Relaxed structures from a DFT study of an adlayer of CN on Hf/N-terminated HfN(100)

They can include metastable forms and reference structures, such as a clean host or a free molecule. Learned potentials proposed many of the starting structures, and made any amorphous part.

A slab (C5Hf40N45), relaxed in rev-vdW-DF2 with the first 40 atoms held:
90
Lattice="10.1277 0 0 0 10.1277 0 0 0 25" pbc="T T F"
N 0.01 0 6
Hf 5.074 0 6
N 3.048 1.013 6
Hf 8.112 1.013 6
Hf 1.023 2.026 6
N 6.087 2.026 6
Hf 4.061 3.038 6
N 9.125 3.038 6
N 2.035 4.051 6
Hf 7.099 4.051 6
Hf 0.01 5.064 6
N 5.074 5.064 6
Hf 3.048 6.077 6
N 8.112 6.077 6
N 1.023 7.089 6
Hf 6.087 7.089 6
N 4.061 8.102 6
Hf 9.125 8.102 6
Hf 2.035 9.115 6
N 7.099 9.115 6
Hf 0.01 0 8.265
N 5.074 0 8.265
Hf 3.048 1.013 8.265
N 8.112 1.013 8.265
N 1.023 2.026 8.265
Hf 6.087 2.026 8.265
N 4.061 3.038 8.265
Hf 9.125 3.038 8.265
Hf 2.035 4.051 8.265
N 7.099 4.051 8.265
N 0.01 5.064 8.265
Hf 5.074 5.064 8.265
N 3.048 6.077 8.265
Hf 8.112 6.077 8.265
Hf 1.023 7.089 8.265
N 6.087 7.089 8.265
Hf 4.061 8.102 8.265
N 9.125 8.102 8.265
N 2.035 9.115 8.265
Hf 7.099 9.115 8.265
Hf 5.079 0.006 10.496
Hf 8.12 1.011 10.526
Hf 1.022 2.018 10.522
Hf 4.052 3.054 10.515
Hf 7.105 4.036 10.516
Hf 0.008 5.07 10.523
Hf 3.041 6.081 10.527
Hf 6.084 7.085 10.497
Hf 9.122 8.1 10.516
Hf 2.045 9.115 10.516
N 3.055 1.02 10.59
N 6.085 2.026 10.619
N 9.136 3.039 10.601
N 2.028 4.052 10.631
N 5.079 5.065 10.59
N 8.108 6.071 10.619
N 1.022 7.099 10.597
N 4.06 8.103 10.613
N 7.1 9.116 10.583
N 0.012 10.121 10.629
N 5.079 0.006 12.633
N 6.089 7.09 12.632
N 1.052 1.961 12.732
N 4.038 3.112 12.72
N 7.124 3.983 12.718
N 10.112 5.131 12.728
N 9.062 8.077 12.725
N 2.107 9.141 12.725
Hf 3.066 1.022 12.824
Hf 9.136 3.023 12.845
Hf 5.071 5.072 12.828
Hf 1.021 7.105 12.841
Hf 7.087 9.113 12.82
N 8.116 1.009 12.866
Hf 6.086 2.023 12.891
Hf 2.023 4.062 12.902
N 3.05 6.085 12.863
Hf 8.098 6.072 12.893
Hf 4.083 8.113 12.889
Hf 0.021 10.112 12.897
C 4.322 1.464 14.8
C 0.265 3.461 14.818
C 6.346 5.469 14.797
C 0.603 8.367 14.822
C 5.828 8.695 14.794
N 5.416 1.835 15.062
N 1.356 3.843 15.078
N 7.443 5.829 15.06
N 4.734 8.331 15.059
N 0.235 9.463 15.083

A slab (C5Hf40N45), relaxed in rev-vdW-DF2 with the first 40 atoms held:
90
Lattice="10.1277 0 0 0 10.1277 0 0 0 25" pbc="T T F"
N 0.01 0 6
Hf 5.074 0 6
N 3.048 1.013 6
Hf 8.112 1.013 6
Hf 1.023 2.026 6
N 6.087 2.026 6
Hf 4.061 3.038 6
N 9.125 3.038 6
N 2.035 4.051 6
Hf 7.099 4.051 6
Hf 0.01 5.064 6
N 5.074 5.064 6
Hf 3.048 6.077 6
N 8.112 6.077 6
N 1.023 7.089 6
Hf 6.087 7.089 6
N 4.061 8.102 6
Hf 9.125 8.102 6
Hf 2.035 9.115 6
N 7.099 9.115 6
Hf 0.01 0 8.265
N 5.074 0 8.265
Hf 3.048 1.013 8.265
N 8.112 1.013 8.265
N 1.023 2.026 8.265
Hf 6.087 2.026 8.265
N 4.061 3.038 8.265
Hf 9.125 3.038 8.265
Hf 2.035 4.051 8.265
N 7.099 4.051 8.265
N 0.01 5.064 8.265
Hf 5.074 5.064 8.265
N 3.048 6.077 8.265
Hf 8.112 6.077 8.265
Hf 1.023 7.089 8.265
N 6.087 7.089 8.265
Hf 4.061 8.102 8.265
N 9.125 8.102 8.265
N 2.035 9.115 8.265
Hf 7.099 9.115 8.265
Hf 5.071 0.002 10.496
Hf 8.108 0.998 10.516
Hf 1.029 2.029 10.521
Hf 4.054 3.051 10.509
Hf 7.105 4.034 10.509
Hf 0.003 5.065 10.523
Hf 3.047 6.088 10.514
Hf 6.098 7.089 10.497
Hf 9.132 8.101 10.533
Hf 2.024 9.118 10.54
N 0.006 0.002 10.634
N 3.053 1.016 10.595
N 6.082 2.026 10.607
N 9.13 3.024 10.601
N 2.031 4.06 10.621
N 5.082 5.068 10.588
N 8.115 6.073 10.619
N 1.023 7.084 10.604
N 4.062 8.107 10.601
N 7.104 9.11 10.601
N 5.081 0.007 12.634
N 6.102 7.087 12.635
N 8.043 0.982 12.721
N 1.089 2.053 12.73
N 4.042 3.115 12.711
N 7.122 3.973 12.713
N 10.077 5.032 12.731
N 3.115 6.097 12.724
Hf 3.053 1.023 12.837
Hf 9.125 3.016 12.835
Hf 5.089 5.077 12.82
Hf 4.066 8.114 12.839
Hf 0.013 -0.001 12.904
Hf 6.068 2.014 12.88
Hf 2.038 4.077 12.893
Hf 8.107 6.061 12.891
Hf 1.028 7.091 12.855
N 9.119 8.096 12.855
N 2.038 9.123 12.883
Hf 7.078 9.101 12.877
C 4.309 1.476 14.809
C 9.543 1.758 14.82
C 6.359 5.45 14.806
C 1.459 5.824 14.822
C 5.329 8.525 14.806
N 6.428 8.891 15.046
N 9.926 0.669 15.085
N 5.4 1.867 15.05
N 1.834 4.728 15.078
N 7.468 5.775 15.06

A slab (C5Hf40N45), relaxed in rev-vdW-DF2 with the first 40 atoms held:
90
Lattice="10.1277 0 0 0 10.1277 0 0 0 25" pbc="T T F"
N 0.01 0 6
Hf 5.074 0 6
N 3.048 1.013 6
Hf 8.112 1.013 6
Hf 1.023 2.026 6
N 6.087 2.026 6
Hf 4.061 3.038 6
N 9.125 3.038 6
N 2.035 4.051 6
Hf 7.099 4.051 6
Hf 0.01 5.064 6
N 5.074 5.064 6
Hf 3.048 6.077 6
N 8.112 6.077 6
N 1.023 7.089 6
Hf 6.087 7.089 6
N 4.061 8.102 6
Hf 9.125 8.102 6
Hf 2.035 9.115 6
N 7.099 9.115 6
Hf 0.01 0 8.265
N 5.074 0 8.265
Hf 3.048 1.013 8.265
N 8.112 1.013 8.265
N 1.023 2.026 8.265
Hf 6.087 2.026 8.265
N 4.061 3.038 8.265
Hf 9.125 3.038 8.265
Hf 2.035 4.051 8.265
N 7.099 4.051 8.265
N 0.01 5.064 8.265
Hf 5.074 5.064 8.265
N 3.048 6.077 8.265
Hf 8.112 6.077 8.265
Hf 1.023 7.089 8.265
N 6.087 7.089 8.265
Hf 4.061 8.102 8.265
N 9.125 8.102 8.265
N 2.035 9.115 8.265
Hf 7.099 9.115 8.265
Hf 8.11 1.012 10.523
Hf 1.026 2.034 10.515
Hf 4.068 3.037 10.496
Hf 7.107 4.053 10.535
Hf 10.126 5.066 10.539
Hf 3.045 6.079 10.496
Hf 6.082 7.075 10.515
Hf 9.132 8.107 10.522
Hf 2.03 9.132 10.511
Hf 5.077 10.111 10.509
N 0.007 0.009 10.62
N 3.055 1.015 10.602
N 6.086 2.021 10.602
N 9.128 3.033 10.606
N 2.034 4.056 10.596
N 5.078 5.057 10.604
N 8.109 6.08 10.63
N 1.028 7.093 10.601
N 4.056 8.101 10.604
N 7.103 9.101 10.605
N 4.064 3.035 12.631
N 3.054 6.079 12.633
N 8.056 0.977 12.737
N 1.095 2.044 12.721
N 6.015 7.056 12.722
N 9.191 8.132 12.729
N 2.018 9.195 12.709
N 5.09 10.05 12.716
Hf 6.089 2.014 12.838
Hf 2.041 4.063 12.835
Hf 1.023 7.099 12.839
Hf 7.099 9.095 12.839
Hf 0.011 0.029 12.895
Hf 3.071 1.028 12.874
Hf 9.125 3.042 12.856
N 7.092 4.048 12.867
Hf 5.054 5.047 12.88
N 0.011 5.075 12.882
Hf 8.111 6.074 12.901
Hf 4.044 8.086 12.875
C 4.829 1.575 14.808
C 9.56 1.78 14.826
C 3.307 4.475 14.801
C 2.286 7.545 14.808
C 7.519 7.833 14.821
N 3.383 7.922 15.044
N 9.927 0.681 15.079
N 3.725 1.226 15.052
N 4.412 4.816 15.052
N 7.899 6.743 15.086

A slab (C6Hf40N46), relaxed in rev-vdW-DF2 with the first 40 atoms held:
92
Lattice="10.1277 0 0 0 10.1277 0 0 0 25" pbc="T T F"
N 0.01 0 6
Hf 5.074 0 6
N 3.048 1.013 6
Hf 8.112 1.013 6
Hf 1.023 2.026 6
N 6.087 2.026 6
Hf 4.061 3.038 6
N 9.125 3.038 6
N 2.035 4.051 6
Hf 7.099 4.051 6
Hf 0.01 5.064 6
N 5.074 5.064 6
Hf 3.048 6.077 6
N 8.112 6.077 6
N 1.023 7.089 6
Hf 6.087 7.089 6
N 4.061 8.102 6
Hf 9.125 8.102 6
Hf 2.035 9.115 6
N 7.099 9.115 6
Hf 0.01 0 8.265
N 5.074 0 8.265
Hf 3.048 1.013 8.265
N 8.112 1.013 8.265
N 1.023 2.026 8.265
Hf 6.087 2.026 8.265
N 4.061 3.038 8.265
Hf 9.125 3.038 8.265
Hf 2.035 4.051 8.265
N 7.099 4.051 8.265
N 0.01 5.064 8.265
Hf 5.074 5.064 8.265
N 3.048 6.077 8.265
Hf 8.112 6.077 8.265
Hf 1.023 7.089 8.265
N 6.087 7.089 8.265
Hf 4.061 8.102 8.265
N 9.125 8.102 8.265
N 2.035 9.115 8.265
Hf 7.099 9.115 8.265
Hf 8.117 1.012 10.521
Hf 1.022 2.026 10.521
Hf 4.053 3.041 10.509
Hf 7.103 4.06 10.519
Hf 10.121 5.088 10.524
Hf 3.023 6.091 10.503
Hf 6.111 7.079 10.501
Hf 9.142 8.078 10.524
Hf 2.038 9.109 10.522
Hf 5.078 10.12 10.508
N 0.012 0 10.623
N 3.049 1.014 10.629
N 6.083 2.023 10.611
N 9.125 3.039 10.62
N 2.027 4.051 10.605
N 5.068 5.069 10.6
N 8.11 6.071 10.62
N 1.023 7.097 10.62
N 4.065 8.098 10.607
N 7.108 9.117 10.602
N 3.032 6.088 12.639
N 6.094 7.087 12.642
N 4.037 3.098 12.713
N 7.03 4.034 12.742
N 10.123 5.075 12.675
N 9.136 8.095 12.672
N 2.111 9.134 12.731
N 5.094 10.063 12.706
N 8.113 1.008 12.827
N 1.029 2.03 12.817
Hf 6.078 2.018 12.837
Hf 5.068 5.072 12.828
Hf 0.019 0.005 12.883
Hf 3.068 1.021 12.892
Hf 9.107 3.041 12.879
Hf 2.022 4.068 12.861
Hf 4.073 8.086 12.874
Hf 7.113 9.099 12.86
Hf 8.111 6.079 13.112
Hf 1.014 7.086 13.104
C 4.816 1.595 14.822
C 8.57 4.592 14.844
C 1.514 5.604 14.824
C 4.655 6.33 14.801
C 7.614 7.567 14.827
C 0.566 8.578 14.838
N 4.248 7.416 15.037
N 3.723 1.213 15.066
N 8.897 3.483 15.101
N 1.917 4.522 15.084
N 7.241 8.662 15.08
N 0.231 9.684 15.094

A slab (C6Hf40N46), relaxed in rev-vdW-DF2 with the first 40 atoms held:
92
Lattice="10.1277 0 0 0 10.1277 0 0 0 25" pbc="T T F"
N 0.01 0 6
Hf 5.074 0 6
N 3.048 1.013 6
Hf 8.112 1.013 6
Hf 1.023 2.026 6
N 6.087 2.026 6
Hf 4.061 3.038 6
N 9.125 3.038 6
N 2.035 4.051 6
Hf 7.099 4.051 6
Hf 0.01 5.064 6
N 5.074 5.064 6
Hf 3.048 6.077 6
N 8.112 6.077 6
N 1.023 7.089 6
Hf 6.087 7.089 6
N 4.061 8.102 6
Hf 9.125 8.102 6
Hf 2.035 9.115 6
N 7.099 9.115 6
Hf 0.01 0 8.265
N 5.074 0 8.265
Hf 3.048 1.013 8.265
N 8.112 1.013 8.265
N 1.023 2.026 8.265
Hf 6.087 2.026 8.265
N 4.061 3.038 8.265
Hf 9.125 3.038 8.265
Hf 2.035 4.051 8.265
N 7.099 4.051 8.265
N 0.01 5.064 8.265
Hf 5.074 5.064 8.265
N 3.048 6.077 8.265
Hf 8.112 6.077 8.265
Hf 1.023 7.089 8.265
N 6.087 7.089 8.265
Hf 4.061 8.102 8.265
N 9.125 8.102 8.265
N 2.035 9.115 8.265
Hf 7.099 9.115 8.265
Hf 8.103 0.993 10.509
Hf 1.029 2.048 10.509
Hf 4.054 3.051 10.517
Hf 7.1 4.051 10.509
Hf 0.018 5.051 10.518
Hf 3.042 6.054 10.509
Hf 6.096 7.11 10.51
Hf 9.114 8.11 10.517
Hf 2.035 9.115 10.508
Hf 5.085 10.12 10.516
N 0.013 0.005 10.606
N 3.051 1.012 10.614
N 6.082 2.03 10.608
N 9.12 3.036 10.62
N 2.036 4.051 10.627
N 5.079 5.066 10.62
N 8.117 6.073 10.608
N 1.02 7.091 10.614
N 4.058 8.097 10.606
N 7.099 9.115 10.631
N 1.03 2.045 12.649
N 3.042 6.057 12.649
N 8.1 1.005 12.652
N 4.119 3.072 12.727
N 10.079 5.031 12.727
N 6.098 7.096 12.652
N 9.185 8.125 12.729
N 5.015 10.106 12.729
Hf 0 0.004 12.838
N 7.1 4.051 12.819
Hf 4.072 8.098 12.838
N 2.035 9.115 12.836
Hf 3.036 1.013 12.863
Hf 6.092 2.021 12.862
Hf 9.133 3.02 12.889
Hf 5.065 5.082 12.889
Hf 8.107 6.079 12.862
Hf 1.036 7.09 12.863
Hf 2.035 4.051 13.098
Hf 7.099 9.116 13.117
C 6.584 0.469 14.834
C 9.711 1.259 14.803
C 2.549 2.572 14.828
C 1.519 5.527 14.828
C 4.487 6.842 14.804
C 7.615 7.634 14.834
N 9.381 2.37 15.049
N 4.818 5.732 15.048
N 2.898 1.473 15.092
N 6.207 1.562 15.085
N 7.993 6.541 15.085
N 1.171 6.627 15.092

A slab (C6Hf40N46), relaxed in rev-vdW-DF2 with the first 40 atoms held:
92
Lattice="10.1277 0 0 0 10.1277 0 0 0 25" pbc="T T F"
N 0.01 0 6
Hf 5.074 0 6
N 3.048 1.013 6
Hf 8.112 1.013 6
Hf 1.023 2.026 6
N 6.087 2.026 6
Hf 4.061 3.038 6
N 9.125 3.038 6
N 2.035 4.051 6
Hf 7.099 4.051 6
Hf 0.01 5.064 6
N 5.074 5.064 6
Hf 3.048 6.077 6
N 8.112 6.077 6
N 1.023 7.089 6
Hf 6.087 7.089 6
N 4.061 8.102 6
Hf 9.125 8.102 6
Hf 2.035 9.115 6
N 7.099 9.115 6
Hf 0.01 0 8.265
N 5.074 0 8.265
Hf 3.048 1.013 8.265
N 8.112 1.013 8.265
N 1.023 2.026 8.265
Hf 6.087 2.026 8.265
N 4.061 3.038 8.265
Hf 9.125 3.038 8.265
Hf 2.035 4.051 8.265
N 7.099 4.051 8.265
N 0.01 5.064 8.265
Hf 5.074 5.064 8.265
N 3.048 6.077 8.265
Hf 8.112 6.077 8.265
Hf 1.023 7.089 8.265
N 6.087 7.089 8.265
Hf 4.061 8.102 8.265
N 9.125 8.102 8.265
N 2.035 9.115 8.265
Hf 7.099 9.115 8.265
Hf 5.071 0.001 10.509
Hf 8.122 1.005 10.516
Hf 1.016 2.002 10.51
Hf 4.07 3.058 10.509
Hf 7.091 4.063 10.518
Hf 0.007 5.065 10.508
Hf 3.058 6.069 10.517
Hf 6.079 7.066 10.511
Hf 9.134 8.122 10.509
Hf 2.027 9.127 10.518
N 3.053 1.015 10.618
N 6.091 2.023 10.609
N 9.123 3.041 10.612
N 2.032 4.046 10.608
N 5.073 5.062 10.629
N 8.116 6.079 10.618
N 1.027 7.087 10.61
N 4.059 8.105 10.612
N 7.096 9.11 10.609
N 0.009 10.126 10.629
N 8.056 0.988 12.731
N 1.013 2.005 12.651
N 4.069 3.044 12.652
N 7.162 4.082 12.726
N 2.992 6.052 12.73
N 6.077 7.069 12.651
N 9.133 8.108 12.652
N 2.098 9.146 12.725
N 5.074 0.001 12.827
Hf 2.044 4.044 12.841
N 0.011 5.065 12.827
Hf 7.108 9.108 12.841
Hf 3.039 1.028 12.887
Hf 6.079 2.027 12.86
Hf 9.134 3.035 12.865
Hf 8.102 6.092 12.887
Hf 1.014 7.09 12.859
Hf 4.07 8.099 12.865
Hf 5.067 5.061 13.108
Hf 0.004 10.125 13.108
C 9.624 1.477 14.832
C 2.464 2.788 14.805
C 5.593 3.582 14.829
C 4.558 6.54 14.832
C 7.531 7.852 14.804
C 0.53 8.646 14.828
N 2.795 1.678 15.049
N 7.861 6.742 15.049
N 5.975 2.491 15.083
N 9.278 2.578 15.095
N 0.911 7.556 15.082
N 4.212 7.641 15.094

A slab (C6Hf40N46), relaxed in rev-vdW-DF2 with the first 40 atoms held:
92
Lattice="10.1277 0 0 0 10.1277 0 0 0 25" pbc="T T F"
N 0.01 0 6
Hf 5.074 0 6
N 3.048 1.013 6
Hf 8.112 1.013 6
Hf 1.023 2.026 6
N 6.087 2.026 6
Hf 4.061 3.038 6
N 9.125 3.038 6
N 2.035 4.051 6
Hf 7.099 4.051 6
Hf 0.01 5.064 6
N 5.074 5.064 6
Hf 3.048 6.077 6
N 8.112 6.077 6
N 1.023 7.089 6
Hf 6.087 7.089 6
N 4.061 8.102 6
Hf 9.125 8.102 6
Hf 2.035 9.115 6
N 7.099 9.115 6
Hf 0.01 0 8.265
N 5.074 0 8.265
Hf 3.048 1.013 8.265
N 8.112 1.013 8.265
N 1.023 2.026 8.265
Hf 6.087 2.026 8.265
N 4.061 3.038 8.265
Hf 9.125 3.038 8.265
Hf 2.035 4.051 8.265
N 7.099 4.051 8.265
N 0.01 5.064 8.265
Hf 5.074 5.064 8.265
N 3.048 6.077 8.265
Hf 8.112 6.077 8.265
Hf 1.023 7.089 8.265
N 6.087 7.089 8.265
Hf 4.061 8.102 8.265
N 9.125 8.102 8.265
N 2.035 9.115 8.265
Hf 7.099 9.115 8.265
Hf 5.061 0.014 10.514
Hf 8.124 1.003 10.516
Hf 1.032 1.998 10.524
Hf 4.05 3.02 10.509
Hf 7.11 4.056 10.51
Hf 0.011 5.062 10.512
Hf 3.044 6.079 10.512
Hf 6.08 7.088 10.509
Hf 9.137 8.116 10.51
Hf 2.026 9.142 10.524
N 0.006 0.003 10.625
N 3.051 1.007 10.621
N 6.09 2.03 10.618
N 9.131 3.034 10.61
N 2.031 4.055 10.615
N 5.072 5.053 10.607
N 8.115 6.082 10.624
N 1.029 7.084 10.608
N 4.057 8.107 10.615
N 7.099 9.11 10.605
N 4.056 3.024 12.649
N 5.138 0.034 12.733
N 8.048 0.989 12.734
N 1.025 2.012 12.673
N 7.171 4.076 12.704
N 6.019 7.06 12.704
N 9.13 8.102 12.654
N 2.035 9.125 12.673
N 0.005 5.063 12.814
Hf 5.074 5.061 12.835
N 3.056 6.076 12.819
Hf 7.106 9.112 12.831
Hf 6.079 2.033 12.875
Hf 9.135 3.039 12.866
Hf 2.046 4.039 12.873
Hf 8.112 6.085 12.894
Hf 1.016 7.101 12.868
Hf 4.055 8.098 12.869
Hf 3.035 1.014 13.104
Hf 0.014 10.12 13.115
C 9.625 1.473 14.837
C 2.557 2.497 14.829
C 5.527 3.799 14.8
C 7.486 7.847 14.807
C 0.506 8.639 14.832
C 3.571 9.669 14.834
N 5.876 2.696 15.045
N 7.819 6.736 15.043
N 9.237 2.564 15.081
N 2.224 3.602 15.091
N 0.868 7.54 15.083
N 3.978 8.586 15.083

A slab (C7Hf40N47), relaxed in rev-vdW-DF2 with the first 40 atoms held:
94
Lattice="10.1277 0 0 0 10.1277 0 0 0 25" pbc="T T F"
N 0.01 0 6
Hf 5.074 0 6
N 3.048 1.013 6
Hf 8.112 1.013 6
Hf 1.023 2.026 6
N 6.087 2.026 6
Hf 4.061 3.038 6
N 9.125 3.038 6
N 2.035 4.051 6
Hf 7.099 4.051 6
Hf 0.01 5.064 6
N 5.074 5.064 6
Hf 3.048 6.077 6
N 8.112 6.077 6
N 1.023 7.089 6
Hf 6.087 7.089 6
N 4.061 8.102 6
Hf 9.125 8.102 6
Hf 2.035 9.115 6
N 7.099 9.115 6
Hf 0.01 0 8.265
N 5.074 0 8.265
Hf 3.048 1.013 8.265
N 8.112 1.013 8.265
N 1.023 2.026 8.265
Hf 6.087 2.026 8.265
N 4.061 3.038 8.265
Hf 9.125 3.038 8.265
Hf 2.035 4.051 8.265
N 7.099 4.051 8.265
N 0.01 5.064 8.265
Hf 5.074 5.064 8.265
N 3.048 6.077 8.265
Hf 8.112 6.077 8.265
Hf 1.023 7.089 8.265
N 6.087 7.089 8.265
Hf 4.061 8.102 8.265
N 9.125 8.102 8.265
N 2.035 9.115 8.265
Hf 7.099 9.115 8.265
Hf 5.07 0.005 10.507
Hf 8.112 1.013 10.51
Hf 1.027 2.021 10.507
Hf 4.06 3.049 10.515
Hf 7.087 4.073 10.523
Hf 0 5.09 10.519
Hf 3.048 6.077 10.517
Hf 6.097 7.063 10.519
Hf 9.137 8.081 10.523
Hf 2.036 9.104 10.515
N 0.009 0.001 10.627
N 3.048 1.013 10.582
N 6.087 2.024 10.627
N 9.126 3.038 10.618
N 2.032 4.05 10.615
N 5.069 5.061 10.623
N 8.112 6.077 10.612
N 1.027 7.092 10.623
N 4.065 8.103 10.614
N 7.099 9.115 10.618
N 4.008 3.033 12.709
N 7.092 4.06 12.666
N 0.012 5.076 12.665
N 3.049 6.076 12.659
N 6.085 7.077 12.665
N 9.133 8.094 12.666
N 2.089 9.12 12.709
N 8.112 1.013 12.804
N 1.011 2.03 12.776
N 5.086 10.124 12.776
Hf 3.048 1.012 12.908
Hf 6.091 2.029 12.891
Hf 9.117 3.051 12.877
Hf 2.03 4.06 12.876
Hf 4.067 8.093 12.876
Hf 7.107 9.102 12.877
Hf 0.006 10.124 12.892
Hf 5.079 5.067 13.108
Hf 8.113 6.077 13.104
Hf 1.018 7.087 13.107
C 5.561 3.588 14.841
C 8.611 4.607 14.833
C 1.516 5.617 14.835
C 4.581 6.536 14.835
C 7.614 7.547 14.833
C 0.536 8.565 14.841
C 3.052 1.009 15.121
N 5.942 2.494 15.078
N 8.981 3.507 15.068
N 1.937 4.538 15.077
N 4.16 7.615 15.078
N 7.243 8.646 15.068
N 0.156 9.659 15.077
N 3.057 1 16.291

A slab (C7Hf40N47), relaxed in rev-vdW-DF2 with the first 40 atoms held:
94
Lattice="10.1277 0 0 0 10.1277 0 0 0 25" pbc="T T F"
N 0.01 0 6
Hf 5.074 0 6
N 3.048 1.013 6
Hf 8.112 1.013 6
Hf 1.023 2.026 6
N 6.087 2.026 6
Hf 4.061 3.038 6
N 9.125 3.038 6
N 2.035 4.051 6
Hf 7.099 4.051 6
Hf 0.01 5.064 6
N 5.074 5.064 6
Hf 3.048 6.077 6
N 8.112 6.077 6
N 1.023 7.089 6
Hf 6.087 7.089 6
N 4.061 8.102 6
Hf 9.125 8.102 6
Hf 2.035 9.115 6
N 7.099 9.115 6
Hf 0.01 0 8.265
N 5.074 0 8.265
Hf 3.048 1.013 8.265
N 8.112 1.013 8.265
N 1.023 2.026 8.265
Hf 6.087 2.026 8.265
N 4.061 3.038 8.265
Hf 9.125 3.038 8.265
Hf 2.035 4.051 8.265
N 7.099 4.051 8.265
N 0.01 5.064 8.265
Hf 5.074 5.064 8.265
N 3.048 6.077 8.265
Hf 8.112 6.077 8.265
Hf 1.023 7.089 8.265
N 6.087 7.089 8.265
Hf 4.061 8.102 8.265
N 9.125 8.102 8.265
N 2.035 9.115 8.265
Hf 7.099 9.115 8.265
Hf 5.07 0.005 10.507
Hf 8.112 1.013 10.511
Hf 1.027 2.021 10.507
Hf 4.06 3.049 10.515
Hf 7.088 4.073 10.523
Hf 0 5.09 10.519
Hf 3.048 6.077 10.517
Hf 6.097 7.063 10.519
Hf 9.137 8.081 10.523
Hf 2.036 9.104 10.515
N 0.009 0.001 10.627
N 3.048 1.013 10.582
N 6.087 2.024 10.627
N 9.126 3.038 10.618
N 2.032 4.05 10.614
N 5.069 5.061 10.623
N 8.112 6.077 10.612
N 1.027 7.092 10.623
N 4.065 8.103 10.614
N 7.099 9.115 10.618
N 4.008 3.033 12.709
N 7.092 4.059 12.666
N 0.012 5.076 12.665
N 3.048 6.077 12.659
N 6.085 7.077 12.665
N 9.133 8.094 12.667
N 2.089 9.12 12.709
N 8.112 1.013 12.805
N 1.01 2.03 12.776
N 5.086 10.124 12.776
Hf 3.048 1.013 12.909
Hf 6.091 2.029 12.892
Hf 9.118 3.05 12.877
Hf 2.03 4.06 12.876
Hf 4.067 8.093 12.875
Hf 7.107 9.102 12.877
Hf 0.006 10.124 12.891
Hf 5.078 5.067 13.108
Hf 8.112 6.076 13.104
Hf 1.018 7.087 13.108
C 5.561 3.589 14.841
C 8.611 4.606 14.833
C 1.516 5.616 14.835
C 4.58 6.536 14.835
C 7.614 7.546 14.833
C 0.536 8.565 14.841
C 3.047 1.013 15.121
N 5.941 2.494 15.077
N 8.982 3.507 15.068
N 1.938 4.538 15.078
N 4.159 7.615 15.078
N 7.243 8.646 15.068
N 0.155 9.659 15.077
N 3.048 1.01 16.291

A slab (C7Hf40N47), relaxed in rev-vdW-DF2 with the first 40 atoms held:
94
Lattice="10.1277 0 0 0 10.1277 0 0 0 25" pbc="T T F"
N 0.01 0 6
Hf 5.074 0 6
N 3.048 1.013 6
Hf 8.112 1.013 6
Hf 1.023 2.026 6
N 6.087 2.026 6
Hf 4.061 3.038 6
N 9.125 3.038 6
N 2.035 4.051 6
Hf 7.099 4.051 6
Hf 0.01 5.064 6
N 5.074 5.064 6
Hf 3.048 6.077 6
N 8.112 6.077 6
N 1.023 7.089 6
Hf 6.087 7.089 6
N 4.061 8.102 6
Hf 9.125 8.102 6
Hf 2.035 9.115 6
N 7.099 9.115 6
Hf 0.01 0 8.265
N 5.074 0 8.265
Hf 3.048 1.013 8.265
N 8.112 1.013 8.265
N 1.023 2.026 8.265
Hf 6.087 2.026 8.265
N 4.061 3.038 8.265
Hf 9.125 3.038 8.265
Hf 2.035 4.051 8.265
N 7.099 4.051 8.265
N 0.01 5.064 8.265
Hf 5.074 5.064 8.265
N 3.048 6.077 8.265
Hf 8.112 6.077 8.265
Hf 1.023 7.089 8.265
N 6.087 7.089 8.265
Hf 4.061 8.102 8.265
N 9.125 8.102 8.265
N 2.035 9.115 8.265
Hf 7.099 9.115 8.265
Hf 5.069 0.005 10.507
Hf 8.112 1.013 10.51
Hf 1.027 2.021 10.507
Hf 4.06 3.048 10.515
Hf 7.088 4.073 10.522
Hf 0 5.09 10.518
Hf 3.048 6.077 10.515
Hf 6.097 7.063 10.518
Hf 9.137 8.08 10.522
Hf 2.037 9.105 10.515
N 0.01 0.001 10.626
N 3.048 1.013 10.597
N 6.087 2.024 10.625
N 9.127 3.038 10.619
N 2.032 4.05 10.613
N 5.069 5.061 10.624
N 8.112 6.077 10.611
N 1.027 7.092 10.624
N 4.065 8.103 10.613
N 7.098 9.115 10.619
N 4.008 3.033 12.707
N 7.092 4.059 12.666
N 0.012 5.076 12.664
N 3.048 6.077 12.658
N 6.085 7.077 12.664
N 9.132 8.094 12.667
N 2.088 9.12 12.707
N 8.112 1.013 12.804
N 1.01 2.029 12.773
N 5.086 10.124 12.773
Hf 3.048 1.013 12.943
Hf 6.093 2.031 12.885
Hf 9.118 3.051 12.877
Hf 2.03 4.062 12.868
Hf 4.067 8.091 12.868
Hf 7.106 9.103 12.877
Hf 0.003 10.122 12.885
Hf 5.079 5.067 13.108
Hf 8.112 6.077 13.102
Hf 1.018 7.086 13.108
C 5.56 3.585 14.839
C 8.611 4.607 14.832
C 1.518 5.613 14.834
C 4.579 6.541 14.833
C 7.613 7.546 14.832
C 0.537 8.568 14.839
N 3.049 1.011 15.018
N 5.937 2.49 15.078
N 8.981 3.508 15.068
N 1.939 4.534 15.077
N 4.158 7.62 15.077
N 7.243 8.645 15.068
N 0.16 9.663 15.078
C 3.052 1.008 16.208
